Relaxed point defects in InGaO3 (R-3)

Each is one defect in a periodic cell, named by the atoms that it adds and removes. Nearby atoms may have rearranged, and its site needn't be the most stable one. Unless it was free, the lattice is the bulk crystal's, which may come from another functional.

O in place of one Ga atom (Ga15In16O49, charge +1, atomic moments summing to 1.7 μB), loosely relaxed in r2SCAN:
80
Lattice="-5.2262 -9.0521 0 -10.4524 0 0 -5.2262 -3.0174 -9.4089" pbc="T T T"
In -10.553 -8.942 -9.099
In -15.708 -9.064 -8.959
In -7.796 -4.577 -9.031
In -13.021 -4.508 -9.017
O -9.848 -10.819 -8.227
O -14.563 -10.683 -8.184
O -17.697 -9.245 -8.169
O -12.417 -9.134 -8.157
O -9.586 -7.342 -8.18
O -6.798 -6.187 -8.158
O -11.986 -6.132 -8.17
O -14.89 -4.961 -8.164
O -9.716 -4.621 -8.184
O -6.789 -2.698 -8.231
O -14.808 -7.338 -8.13
O -12.222 -2.776 -8.137
O -5.446 -2.71 -7.733
Ga -7.87 -7.573 -7.299
Ga -13.049 -7.498 -7.266
Ga -10.41 -3.041 -7.295
Ga -13.104 -10.471 -6.764
Ga -10.442 -6.045 -6.82
Ga -18.18 -10.602 -6.673
Ga -15.73 -6.059 -6.726
O -8.545 -8.987 -5.983
O -16.752 -7.519 -5.967
O -11.1 -4.416 -5.969
O -8.845 -2.916 -6.005
O -16.437 -10.762 -5.947
O -13.776 -8.903 -5.936
O -11.493 -7.422 -5.94
O -13.926 -6.259 -5.926
O -8.726 -6.285 -5.95
O -11.468 -10.673 -5.814
O -5.933 -4.571 -5.834
O -13.956 -2.85 -5.832
In -10.444 -9.031 -5.075
In -13.029 -4.541 -5.111
In -7.841 -4.544 -5.122
In -15.657 -9.037 -5.041
In -5.212 -3.044 -4.516
In -7.828 -7.555 -4.31
In -13.059 -7.526 -4.288
In -10.419 -3.005 -4.301
O -9.399 -4.629 -3.477
O -4.149 -4.621 -3.452
O -7.119 -3.122 -3.468
O -6.789 -9.18 -3.444
O -12.026 -9.118 -3.407
O -9.739 -7.652 -3.432
O -14.987 -7.645 -3.432
O -6.993 -5.853 -3.428
O -12.169 -5.827 -3.439
O -12.31 -3.132 -3.398
O -9.559 -1.287 -3.421
O -4.372 -1.319 -3.439
Ga -5.235 -6.009 -2.655
Ga -10.432 -6.026 -2.586
Ga -7.802 -1.522 -2.617
Ga -2.623 -1.535 -2.623
Ga -7.826 -4.481 -2.159
Ga -10.421 -9.074 -2.119
Ga -15.681 -9.039 -2.075
Ga -13.085 -4.532 -2.13
O -5.954 -7.408 -1.27
O -6.1 -4.683 -1.28
O -8.514 -2.89 -1.262
O -8.681 -9.275 -1.21
O -13.965 -9.237 -1.166
O -11.066 -7.449 -1.214
O -14.139 -5.948 -1.22
O -8.92 -5.839 -1.246
O -11.366 -4.79 -1.204
O -3.282 -2.914 -1.247
O -11.477 -1.392 -1.19
O -6.282 -1.365 -1.228
In -13.003 -7.535 -0.471
In -7.896 -7.472 -0.506
In -10.452 -3.078 -0.478
In -5.211 -2.974 -0.439

O in place of one Ga atom (Ga15In16O49, charge -1), loosely relaxed in r2SCAN:
80
Lattice="-5.2262 -9.0521 0 -10.4524 0 0 -5.2262 -3.0174 -9.4089" pbc="T T T"
In -7.855 -4.594 -9.058
In -15.641 -9.073 -8.965
In -10.455 -9.042 -8.993
In -13.098 -4.491 -8.998
O -14.525 -10.715 -8.164
O -9.261 -10.519 -8.211
O -14.808 -7.317 -8.16
O -9.583 -7.313 -8.16
O -6.818 -6.169 -8.163
O -12.034 -6.117 -8.164
O -15.081 -4.724 -8.22
O -9.747 -4.625 -8.165
O -5.357 -3.075 -8.189
O -6.829 -2.904 -8.187
O -12.16 -2.82 -8.158
O -12.382 -9.175 -8.149
O -17.544 -9.15 -8.135
Ga -7.842 -7.564 -7.282
Ga -13.073 -7.522 -7.289
Ga -10.428 -3.021 -7.285
Ga -18.325 -10.6 -6.798
Ga -15.729 -5.994 -6.767
Ga -10.447 -6.035 -6.816
Ga -13.028 -10.518 -6.726
O -16.508 -10.767 -5.964
O -13.787 -8.904 -5.952
O -11.515 -7.414 -5.952
O -13.943 -6.228 -5.962
O -8.865 -2.909 -5.953
O -8.521 -8.937 -5.938
O -16.742 -7.451 -5.939
O -8.734 -6.26 -5.929
O -11.1 -4.426 -5.942
O -11.445 -10.638 -5.797
O -5.969 -4.584 -5.789
O -13.948 -2.864 -5.802
In -15.695 -9.047 -5.089
In -10.446 -9.016 -5.075
In -13.036 -4.535 -5.091
In -7.865 -4.542 -5.065
In -5.225 -3.014 -4.57
In -13.089 -7.534 -4.3
In -7.835 -7.547 -4.297
In -10.443 -3 -4.303
O -12.184 -5.835 -3.462
O -4.181 -4.605 -3.461
O -9.562 -1.289 -3.452
O -6.793 -9.17 -3.449
O -12.037 -9.102 -3.394
O -15.01 -7.64 -3.447
O -9.757 -7.632 -3.431
O -7 -5.865 -3.374
O -9.415 -4.624 -3.438
O -12.329 -3.13 -3.4
O -7.126 -3.128 -3.436
O -4.378 -1.303 -3.446
Ga -10.459 -6.029 -2.569
Ga -5.22 -6.001 -2.604
Ga -7.81 -1.515 -2.599
Ga -2.639 -1.524 -2.627
Ga -15.675 -9.058 -2.087
Ga -10.455 -9.065 -2.112
Ga -13.091 -4.523 -2.136
Ga -7.827 -4.503 -2.113
O -14.116 -5.914 -1.268
O -3.323 -2.917 -1.253
O -13.939 -9.258 -1.228
O -8.706 -9.261 -1.233
O -11.106 -7.443 -1.213
O -5.908 -7.448 -1.227
O -8.899 -5.893 -1.217
O -11.356 -4.77 -1.24
O -6.112 -4.748 -1.21
O -8.528 -2.908 -1.237
O -11.511 -1.42 -1.25
O -6.284 -1.387 -1.223
In -13.045 -7.514 -0.409
In -7.837 -7.521 -0.447
In -10.471 -3.07 -0.444
In -5.254 -3.015 -0.418

O in place of one Ga atom (Ga15In16O49, charge -3), loosely relaxed in r2SCAN:
80
Lattice="-5.2262 -9.0521 0 -10.4524 0 0 -5.2262 -3.0174 -9.4089" pbc="T T T"
In -15.64 -9.048 -8.992
In -7.818 -4.585 -9.032
In -10.5 -9.276 -8.907
In -13.12 -4.467 -8.946
O -11 -11.446 -8.319
O -19.489 -10.519 -8.239
O -12.462 -9.117 -8.154
O -6.831 -6.185 -8.17
O -14.97 -4.855 -8.228
O -12.089 -2.846 -8.161
O -7.254 -2.766 -8.164
O -14.665 -10.665 -8.136
O -17.469 -9.098 -8.096
O -14.799 -7.393 -8.124
O -9.623 -7.415 -8.145
O -12.019 -6.124 -8.14
O -9.734 -4.669 -8.147
Ga -7.847 -7.574 -7.293
Ga -13.085 -7.514 -7.282
Ga -10.419 -3.043 -7.282
Ga -18.286 -10.601 -6.81
Ga -13.059 -10.524 -6.764
Ga -10.456 -6.059 -6.822
Ga -15.68 -5.953 -6.832
O -16.529 -10.776 -5.922
O -13.786 -8.919 -5.916
O -8.51 -8.939 -5.923
O -16.733 -7.407 -5.924
O -11.514 -7.423 -5.926
O -8.743 -6.266 -5.941
O -13.927 -6.243 -5.927
O -11.108 -4.448 -5.926
O -8.908 -2.91 -5.927
O -5.975 -4.561 -5.837
O -13.938 -2.858 -5.798
O -11.51 -10.612 -5.738
In -15.705 -9.032 -5.113
In -10.434 -9.023 -5.077
In -13.043 -4.538 -5.086
In -7.865 -4.541 -5.098
In -5.234 -3.015 -4.601
In -13.085 -7.552 -4.29
In -7.819 -7.543 -4.3
In -10.452 -2.995 -4.29
O -6.8 -9.19 -3.469
O -15.007 -7.639 -3.464
O -9.747 -7.637 -3.451
O -12.183 -5.842 -3.452
O -9.418 -4.63 -3.463
O -4.191 -4.598 -3.464
O -7.12 -3.13 -3.454
O -4.381 -1.321 -3.455
O -12.031 -9.109 -3.364
O -6.997 -5.833 -3.426
O -12.339 -3.138 -3.389
O -9.566 -1.29 -3.444
Ga -10.448 -6.03 -2.587
Ga -5.227 -5.999 -2.591
Ga -7.813 -1.531 -2.575
Ga -2.646 -1.528 -2.613
Ga -15.68 -9.052 -2.078
Ga -10.459 -9.1 -2.109
Ga -13.093 -4.527 -2.116
Ga -7.809 -4.513 -2.13
O -5.986 -7.421 -1.366
O -8.722 -9.269 -1.259
O -14.114 -5.932 -1.28
O -8.896 -5.907 -1.259
O -8.512 -2.932 -1.273
O -11.521 -1.417 -1.255
O -13.93 -9.255 -1.247
O -11.087 -7.445 -1.248
O -6.12 -4.783 -1.207
O -11.334 -4.741 -1.249
O -3.33 -2.928 -1.235
O -6.272 -1.423 -1.205
In -12.989 -7.507 -0.432
In -7.873 -7.531 -0.423
In -5.257 -3.086 -0.375
In -10.425 -3.044 -0.395

O in place of one Ga atom (Ga15In16O49, charge -5), loosely relaxed in r2SCAN:
80
Lattice="-5.2262 -9.0521 0 -10.4524 0 0 -5.2262 -3.0174 -9.4089" pbc="T T T"
In -10.426 -9.109 -9.003
In -13.091 -4.456 -9.016
In -7.715 -4.379 -9.003
In -15.723 -9.012 -8.916
O -12.339 -11.598 -8.41
O -6.85 -6.124 -8.26
O -14.961 -4.787 -8.337
O -14.68 -10.606 -8.167
O -9.223 -10.573 -8.246
O -17.618 -9.1 -8.223
O -12.373 -9.013 -8.245
O -9.584 -7.317 -8.198
O -11.986 -6.071 -8.19
O -9.702 -4.595 -8.195
O -12.12 -2.798 -8.212
O -14.799 -7.322 -8.145
Ga -13.079 -7.471 -7.335
Ga -7.829 -7.515 -7.34
Ga -10.413 -2.972 -7.337
Ga -12.966 -10.535 -6.955
Ga -18.339 -10.562 -6.881
Ga -10.425 -5.998 -6.871
Ga -15.709 -5.861 -6.856
O -6.047 -4.226 -6.325
O -16.679 -7.499 -6.175
O -16.53 -10.742 -5.994
O -13.732 -8.896 -6.006
O -8.486 -8.891 -5.971
O -11.486 -7.364 -5.982
O -13.932 -6.174 -5.97
O -8.71 -6.218 -5.99
O -11.082 -4.401 -5.975
O -8.864 -2.871 -6
O -11.431 -10.547 -5.867
O -13.91 -2.847 -5.856
In -15.659 -9.02 -5.174
In -7.765 -4.488 -5.196
In -10.386 -8.969 -5.111
In -13.002 -4.5 -5.094
In -5.23 -3.023 -4.708
In -13.043 -7.527 -4.356
O -6.258 -5.747 -4.358
In -10.383 -2.997 -4.351
In -7.715 -7.389 -4.312
O -6.746 -9.139 -3.528
O -14.942 -7.676 -3.496
O -9.766 -7.599 -3.504
O -12.157 -5.817 -3.513
O -9.358 -4.656 -3.502
O -4.114 -4.498 -3.5
O -7.086 -3.158 -3.501
O -12.274 -3.07 -3.458
O -9.51 -1.296 -3.516
O -4.36 -1.304 -3.527
O -12.011 -9.116 -3.447
Ga -5.327 -6.006 -2.707
Ga -2.618 -1.463 -2.661
Ga -10.463 -6.008 -2.556
Ga -7.762 -1.544 -2.641
O -7.432 -6.432 -2.468
Ga -10.438 -9.037 -2.173
Ga -13.112 -4.44 -2.163
Ga -15.615 -9.055 -2.132
Ga -7.861 -4.565 -2.092
O -13.857 -9.281 -1.319
O -8.709 -9.206 -1.338
O -11.16 -7.436 -1.29
O -14.098 -5.85 -1.332
O -11.421 -4.674 -1.298
O -6.069 -4.688 -1.282
O -8.49 -2.914 -1.329
O -3.277 -2.822 -1.279
O -11.471 -1.388 -1.323
O -6.237 -1.387 -1.271
O -5.653 -7.501 -1.173
O -9.146 -5.712 -1.058
In -7.818 -7.399 -0.621
In -13.092 -7.488 -0.474
In -10.423 -3.049 -0.446
In -5.178 -2.989 -0.442

O in place of one Ga atom (Ga15In16O49, charge +2, atomic moments summing to 0.8 μB), loosely relaxed in r2SCAN:
80
Lattice="-5.2262 -9.0521 0 -10.4524 0 0 -5.2262 -3.0174 -9.4089" pbc="T T T"
In -10.531 -8.97 -9.091
In -15.704 -9.071 -8.969
In -7.815 -4.588 -9.047
In -13.027 -4.509 -9.017
O -9.827 -10.878 -8.215
O -14.555 -10.684 -8.175
O -17.697 -9.245 -8.173
O -12.397 -9.159 -8.153
O -14.788 -7.338 -8.179
O -9.592 -7.346 -8.181
O -11.988 -6.134 -8.177
O -14.927 -4.88 -8.157
O -9.723 -4.622 -8.174
O -6.765 -2.742 -8.21
O -6.788 -6.172 -8.145
O -12.234 -2.775 -8.135
O -5.437 -2.761 -7.693
Ga -7.875 -7.574 -7.314
Ga -13.036 -7.51 -7.282
Ga -10.423 -3.034 -7.3
Ga -15.684 -6.146 -6.799
Ga -10.443 -6.037 -6.819
Ga -18.207 -10.61 -6.694
Ga -13.096 -10.464 -6.746
O -8.554 -8.991 -5.994
O -16.748 -7.515 -5.978
O -8.711 -6.27 -5.956
O -11.101 -4.412 -5.962
O -8.857 -2.894 -5.997
O -16.463 -10.76 -5.95
O -13.778 -8.889 -5.944
O -11.497 -7.419 -5.949
O -13.933 -6.256 -5.949
O -11.463 -10.707 -5.794
O -14.009 -2.864 -5.82
O -5.908 -4.652 -5.747
In -10.453 -9.028 -5.084
In -13.035 -4.54 -5.104
In -7.925 -4.514 -5.096
In -15.659 -9.043 -5.041
In -5.191 -2.985 -4.39
In -7.836 -7.561 -4.324
In -13.059 -7.528 -4.291
In -10.455 -2.991 -4.291
O -6.943 -5.817 -3.517
O -9.408 -4.606 -3.459
O -7.127 -3.121 -3.472
O -6.786 -9.165 -3.448
O -12.019 -9.12 -3.413
O -14.985 -7.638 -3.44
O -9.737 -7.638 -3.442
O -12.18 -5.825 -3.441
O -4.161 -4.62 -3.448
O -12.339 -3.122 -3.413
O -9.561 -1.285 -3.429
O -4.348 -1.279 -3.431
Ga -10.439 -6.024 -2.593
Ga -5.214 -6.016 -2.633
Ga -7.811 -1.504 -2.608
Ga -2.608 -1.518 -2.608
Ga -10.414 -9.063 -2.113
Ga -15.679 -9.036 -2.087
Ga -13.082 -4.531 -2.118
Ga -7.826 -4.466 -2.142
O -5.957 -7.406 -1.276
O -8.897 -5.843 -1.266
O -6.103 -4.705 -1.287
O -8.509 -2.877 -1.255
O -8.673 -9.267 -1.202
O -13.959 -9.234 -1.182
O -11.055 -7.443 -1.223
O -14.135 -5.949 -1.214
O -11.362 -4.785 -1.209
O -3.291 -2.921 -1.248
O -11.482 -1.393 -1.208
O -6.273 -1.369 -1.235
In -12.987 -7.537 -0.489
In -7.895 -7.471 -0.494
In -10.446 -3.071 -0.488
In -5.217 -2.988 -0.435

O in place of one Ga atom (Ga15In16O49, charge -2, atomic moments summing to 0.9 μB), loosely relaxed in r2SCAN:
80
Lattice="-5.2262 -9.0521 0 -10.4524 0 0 -5.2262 -3.0174 -9.4089" pbc="T T T"
In -7.86 -4.61 -9.073
In -15.655 -9.078 -8.984
In -10.439 -9.079 -8.967
In -13.083 -4.484 -8.967
O -14.582 -10.69 -8.153
O -9.192 -10.503 -8.225
O -9.566 -7.321 -8.164
O -6.81 -6.156 -8.165
O -12.003 -6.139 -8.157
O -14.924 -4.882 -8.202
O -9.748 -4.629 -8.162
O -5.692 -2.963 -8.191
O -12.128 -2.812 -8.164
O -7.117 -2.813 -8.159
O -12.374 -9.17 -8.149
O -17.52 -9.116 -8.121
O -14.786 -7.422 -8.127
Ga -7.819 -7.551 -7.282
Ga -13.063 -7.536 -7.288
Ga -10.427 -3.015 -7.282
Ga -18.327 -10.586 -6.821
Ga -15.67 -5.972 -6.805
Ga -10.443 -6.038 -6.824
Ga -13.048 -10.519 -6.728
O -16.521 -10.761 -5.949
O -13.771 -8.918 -5.922
O -8.513 -8.925 -5.93
O -16.726 -7.424 -5.932
O -11.498 -7.42 -5.945
O -13.915 -6.257 -5.925
O -8.729 -6.253 -5.935
O -11.107 -4.431 -5.944
O -8.887 -2.906 -5.933
O -11.455 -10.633 -5.797
O -5.958 -4.585 -5.803
O -13.94 -2.854 -5.806
In -15.694 -9.038 -5.1
In -10.439 -9.022 -5.079
In -13.04 -4.534 -5.1
In -7.854 -4.537 -5.085
In -5.221 -3.015 -4.588
In -13.081 -7.539 -4.288
In -7.83 -7.541 -4.302
In -10.446 -2.997 -4.3
O -12.176 -5.83 -3.458
O -9.408 -4.628 -3.461
O -4.178 -4.6 -3.467
O -7.111 -3.128 -3.454
O -4.378 -1.307 -3.455
O -6.792 -9.166 -3.448
O -12.033 -9.111 -3.387
O -15.007 -7.641 -3.437
O -9.754 -7.631 -3.438
O -6.989 -5.862 -3.382
O -12.334 -3.127 -3.404
O -9.566 -1.289 -3.448
Ga -10.45 -6.02 -2.578
Ga -5.211 -6 -2.597
Ga -7.814 -1.526 -2.587
Ga -2.639 -1.52 -2.631
Ga -15.677 -9.062 -2.069
Ga -10.458 -9.069 -2.115
Ga -13.076 -4.518 -2.133
Ga -7.815 -4.51 -2.129
O -14.104 -5.911 -1.28
O -8.502 -2.927 -1.269
O -3.336 -2.918 -1.262
O -13.933 -9.265 -1.238
O -8.716 -9.257 -1.25
O -11.113 -7.437 -1.231
O -5.918 -7.45 -1.224
O -8.897 -5.897 -1.246
O -6.105 -4.764 -1.213
O -11.334 -4.738 -1.244
O -11.519 -1.427 -1.248
O -6.276 -1.393 -1.215
In -13.041 -7.518 -0.407
In -7.861 -7.511 -0.443
In -10.417 -3.052 -0.388
In -5.262 -3.034 -0.411

O in place of one In atom (Ga16In15O49, charge +1, atomic moments summing to 1.7 μB), loosely relaxed in r2SCAN:
80
Lattice="-5.2262 -9.0521 0 -10.4524 0 0 -5.2262 -3.0174 -9.4089" pbc="T T T"
In -15.671 -9.035 -8.976
In -13.035 -4.483 -8.957
In -10.522 -9.034 -8.928
In -7.805 -4.561 -8.917
O -14.636 -10.682 -8.202
O -9.411 -10.628 -8.209
O -17.617 -9.123 -8.169
O -12.457 -9.125 -8.203
O -9.573 -7.331 -8.158
O -6.768 -6.202 -8.194
O -11.999 -6.133 -8.156
O -14.96 -4.619 -8.199
O -9.76 -4.63 -8.181
O -12.127 -2.751 -8.241
O -6.972 -2.807 -8.217
O -14.781 -7.33 -8.135
Ga -13.05 -7.524 -7.276
Ga -7.84 -7.529 -7.276
Ga -10.444 -3.016 -7.308
Ga -5.21 -3.02 -7.164
Ga -13.084 -10.544 -6.85
Ga -18.259 -10.535 -6.85
Ga -15.663 -6.057 -6.821
Ga -10.439 -6.032 -6.799
O -11.381 -10.752 -6.065
O -5.892 -4.482 -6.069
O -14.024 -2.886 -6.104
O -16.523 -10.761 -5.965
O -11.128 -4.413 -5.963
O -8.869 -2.924 -5.972
O -8.555 -8.972 -5.904
O -13.752 -8.927 -5.935
O -16.742 -7.447 -5.943
O -11.485 -7.446 -5.942
O -13.933 -6.204 -5.9
O -8.689 -6.212 -5.943
In -13.074 -4.426 -5.167
In -10.509 -9.164 -5.147
In -15.682 -9.041 -5.103
In -7.692 -4.485 -5.147
In -13.048 -7.514 -4.309
In -7.871 -7.532 -4.314
In -10.386 -3.021 -4.34
O -4.909 -3.021 -3.883
O -11.976 -9.168 -3.452
O -9.802 -7.732 -3.461
O -14.988 -7.6 -3.452
O -6.953 -5.815 -3.452
O -12.233 -5.748 -3.467
O -9.361 -4.65 -3.473
O -4.27 -4.174 -3.464
O -4.339 -1.829 -3.506
O -6.811 -9.153 -3.446
O -12.303 -3.121 -3.427
O -7.347 -3.1 -3.448
O -9.584 -1.271 -3.449
Ga -10.447 -6.029 -2.613
Ga -7.857 -1.442 -2.55
Ga -5.317 -6.095 -2.5
Ga -2.478 -1.543 -2.503
Ga -15.662 -9.039 -2.109
Ga -7.862 -4.576 -2.062
Ga -10.556 -8.947 -2.016
Ga -12.926 -4.474 -2.038
O -8.778 -9.317 -1.386
O -14.138 -5.829 -1.39
O -13.919 -9.227 -1.262
O -11.215 -7.353 -1.256
O -8.893 -5.996 -1.272
O -6.267 -1.401 -1.264
O -5.918 -7.445 -1.223
O -11.233 -4.714 -1.231
O -6.108 -4.727 -1.238
O -8.497 -2.918 -1.246
O -3.238 -2.913 -1.196
O -11.475 -1.366 -1.211
In -7.86 -7.625 -0.415
In -13.146 -7.465 -0.398
In -10.398 -2.977 -0.363
In -5.203 -3.01 -0.402

O in place of one In atom (Ga16In15O49, charge -1), loosely relaxed in r2SCAN:
80
Lattice="-5.2262 -9.0521 0 -10.4524 0 0 -5.2262 -3.0174 -9.4089" pbc="T T T"
In -15.679 -9.044 -9.01
In -10.478 -9.041 -8.987
In -13.049 -4.518 -8.974
In -7.834 -4.557 -8.944
O -14.642 -10.685 -8.202
O -9.416 -10.647 -8.216
O -17.606 -9.14 -8.159
O -12.431 -9.134 -8.23
O -14.788 -7.342 -8.17
O -9.574 -7.318 -8.163
O -11.993 -6.152 -8.174
O -6.777 -6.201 -8.214
O -14.973 -4.631 -8.218
O -9.781 -4.633 -8.174
O -12.153 -2.779 -8.227
O -6.98 -2.817 -8.236
Ga -13.044 -7.534 -7.301
Ga -7.852 -7.529 -7.289
Ga -10.46 -3.031 -7.302
Ga -5.217 -3.017 -7.172
Ga -13.1 -10.551 -6.878
Ga -18.27 -10.534 -6.854
Ga -15.664 -6.068 -6.856
Ga -10.446 -6.029 -6.783
O -11.416 -10.763 -6.098
O -5.87 -4.497 -6.096
O -14.06 -2.838 -6.089
O -16.531 -10.76 -5.979
O -13.76 -8.939 -5.971
O -16.731 -7.458 -5.963
O -11.466 -7.491 -5.958
O -13.916 -6.234 -5.96
O -11.213 -4.419 -5.961
O -8.885 -2.928 -5.971
O -8.553 -8.947 -5.936
O -8.672 -6.171 -5.946
In -10.486 -9.237 -5.137
In -15.676 -9.058 -5.102
In -13.242 -4.407 -5.101
In -7.623 -4.397 -5.085
In -10.447 -3.071 -4.354
In -13.021 -7.514 -4.343
In -7.875 -7.498 -4.341
O -12 -9.166 -3.452
O -6.843 -9.156 -3.473
O -9.776 -7.748 -3.459
O -14.968 -7.639 -3.48
O -12.158 -5.815 -3.466
O -6.939 -5.811 -3.465
O -9.361 -4.642 -3.47
O -4.479 -1.616 -3.472
O -9.605 -1.317 -3.473
O -4.095 -4.64 -3.399
O -12.357 -3.099 -3.446
O -7.16 -3.071 -3.409
O -5.137 -2.881 -3.428
Ga -10.433 -6.039 -2.614
Ga -5.214 -6.017 -2.596
Ga -7.858 -1.492 -2.586
Ga -2.535 -1.54 -2.523
Ga -15.673 -9.036 -2.134
Ga -10.523 -9.001 -2.058
Ga -13.03 -4.539 -2.105
Ga -7.83 -4.531 -2.108
O -13.938 -9.261 -1.283
O -8.756 -9.304 -1.328
O -5.914 -7.435 -1.286
O -8.886 -5.964 -1.279
O -11.294 -4.725 -1.254
O -11.165 -7.4 -1.247
O -14.111 -5.916 -1.237
O -6.1 -4.747 -1.235
O -8.511 -2.922 -1.237
O -3.246 -2.915 -1.212
O -11.489 -1.373 -1.242
O -6.284 -1.369 -1.219
In -5.213 -3.013 -0.458
In -7.834 -7.593 -0.442
In -13.103 -7.541 -0.399
In -10.431 -2.996 -0.41

O in place of one In atom (Ga16In15O49, charge -3), loosely relaxed in r2SCAN:
80
Lattice="-5.2262 -9.0521 0 -10.4524 0 0 -5.2262 -3.0174 -9.4089" pbc="T T T"
In -15.676 -9.052 -9.016
In -10.474 -9.014 -8.988
In -13.081 -4.503 -8.92
In -7.855 -4.547 -8.923
O -15.037 -4.656 -8.259
O -12.105 -2.748 -8.287
O -14.649 -10.662 -8.152
O -9.43 -10.63 -8.236
O -17.599 -9.131 -8.182
O -12.434 -9.114 -8.225
O -6.783 -6.191 -8.176
O -12.013 -6.139 -8.151
O -6.977 -2.821 -8.238
O -14.8 -7.354 -8.149
O -9.6 -7.291 -8.15
O -9.802 -4.626 -8.145
Ga -13.056 -7.521 -7.288
Ga -7.867 -7.52 -7.301
Ga -10.481 -3.029 -7.28
Ga -5.245 -3.015 -7.214
Ga -18.28 -10.51 -6.878
Ga -13.128 -10.549 -6.874
Ga -15.667 -6.068 -6.846
Ga -10.463 -6.003 -6.769
O -13.957 -3.012 -6.387
O -11.446 -10.759 -6.146
O -5.85 -4.487 -6.073
O -16.568 -10.759 -5.964
O -13.771 -8.939 -5.954
O -8.552 -8.89 -6.03
O -11.47 -7.489 -5.951
O -8.906 -2.933 -5.963
O -16.719 -7.461 -5.947
O -13.924 -6.224 -5.946
O -8.67 -6.138 -5.941
O -11.262 -4.411 -5.942
In -10.506 -9.242 -5.141
In -15.687 -9.071 -5.079
In -7.599 -4.368 -5.039
In -13.376 -4.341 -4.991
In -7.885 -7.511 -4.361
O -4.171 -1.793 -4.361
In -13.026 -7.515 -4.329
In -10.458 -3.117 -4.338
O -12.01 -9.19 -3.453
O -6.845 -9.147 -3.451
O -9.761 -7.756 -3.457
O -14.966 -7.672 -3.468
O -6.951 -5.85 -3.454
O -9.418 -4.703 -3.464
O -9.625 -1.344 -3.468
O -12.158 -5.855 -3.437
O -12.339 -3.132 -3.384
O -7.242 -3.147 -3.369
O -4.117 -4.687 -3.329
O -4.402 -1.594 -2.912
Ga -10.443 -6.078 -2.61
Ga -5.216 -6.013 -2.609
Ga -7.841 -1.554 -2.592
Ga -2.551 -1.543 -2.504
Ga -10.477 -9.056 -2.06
Ga -15.677 -9.046 -2.127
Ga -13.073 -4.568 -2.083
Ga -7.849 -4.503 -2.12
O -13.953 -9.275 -1.278
O -11.141 -7.432 -1.258
O -5.903 -7.433 -1.28
O -8.885 -5.949 -1.26
O -14.116 -5.942 -1.179
O -11.312 -4.757 -1.23
O -6.113 -4.743 -1.215
O -8.542 -2.93 -1.181
O -11.499 -1.375 -1.242
O -6.336 -1.365 -1.162
O -8.738 -9.254 -1.147
O -3.198 -2.984 -1.075
In -5.216 -2.994 -0.486
In -13.085 -7.562 -0.425
In -7.811 -7.55 -0.425
In -10.469 -3.017 -0.42

O in place of one In atom (Ga16In15O49, charge +2, atomic moments summing to 0.8 μB), loosely relaxed in r2SCAN:
80
Lattice="-5.2262 -9.0521 0 -10.4524 0 0 -5.2262 -3.0174 -9.4089" pbc="T T T"
In -15.67 -9.043 -8.973
In -13.02 -4.49 -8.97
In -10.51 -9.015 -8.95
In -7.821 -4.554 -8.939
O -14.627 -10.69 -8.2
O -9.408 -10.616 -8.214
O -17.621 -9.119 -8.169
O -12.43 -9.143 -8.177
O -9.566 -7.324 -8.157
O -11.998 -6.139 -8.154
O -14.956 -4.623 -8.19
O -9.76 -4.629 -8.175
O -12.142 -2.751 -8.227
O -6.965 -2.813 -8.215
O -14.773 -7.329 -8.142
O -6.759 -6.165 -8.149
Ga -13.039 -7.53 -7.272
Ga -7.844 -7.531 -7.266
Ga -10.451 -3.021 -7.307
Ga -5.187 -2.997 -7.267
Ga -13.108 -10.547 -6.853
Ga -18.26 -10.539 -6.845
Ga -15.627 -6.09 -6.826
Ga -10.442 -6.032 -6.8
O -11.36 -10.744 -6.099
O -5.951 -4.462 -6.136
O -14.05 -2.905 -6.116
O -16.527 -10.764 -5.961
O -11.118 -4.409 -5.957
O -8.864 -2.914 -5.957
O -8.553 -8.984 -5.895
O -13.752 -8.927 -5.939
O -16.733 -7.442 -5.941
O -11.494 -7.442 -5.935
O -13.936 -6.194 -5.889
O -8.698 -6.234 -5.93
In -13.062 -4.421 -5.163
In -10.503 -9.142 -5.126
In -15.676 -9.046 -5.097
In -7.758 -4.503 -5.116
In -7.864 -7.551 -4.3
In -13.052 -7.512 -4.297
In -10.404 -3.014 -4.329
O -4.939 -3.007 -3.943
O -11.973 -9.168 -3.453
O -9.796 -7.729 -3.451
O -6.952 -5.818 -3.461
O -12.231 -5.745 -3.462
O -9.36 -4.632 -3.454
O -4.335 -4.151 -3.482
O -4.393 -1.825 -3.501
O -6.806 -9.173 -3.446
O -14.993 -7.606 -3.45
O -12.33 -3.124 -3.428
O -7.283 -3.106 -3.447
O -9.571 -1.281 -3.445
Ga -10.442 -6.026 -2.604
Ga -7.845 -1.446 -2.552
Ga -5.325 -6.107 -2.5
Ga -2.483 -1.55 -2.498
Ga -15.654 -9.049 -2.106
Ga -7.859 -4.567 -2.052
Ga -10.553 -8.944 -2.011
Ga -12.92 -4.483 -2.031
O -8.773 -9.323 -1.385
O -14.142 -5.829 -1.398
O -8.887 -5.984 -1.26
O -8.485 -2.908 -1.25
O -6.258 -1.393 -1.26
O -13.919 -9.228 -1.249
O -5.916 -7.452 -1.222
O -11.204 -7.353 -1.25
O -11.234 -4.71 -1.218
O -6.108 -4.731 -1.238
O -3.226 -2.923 -1.187
O -11.472 -1.375 -1.209
In -7.858 -7.621 -0.424
In -13.134 -7.464 -0.408
In -10.388 -2.976 -0.375
In -5.199 -3.007 -0.409
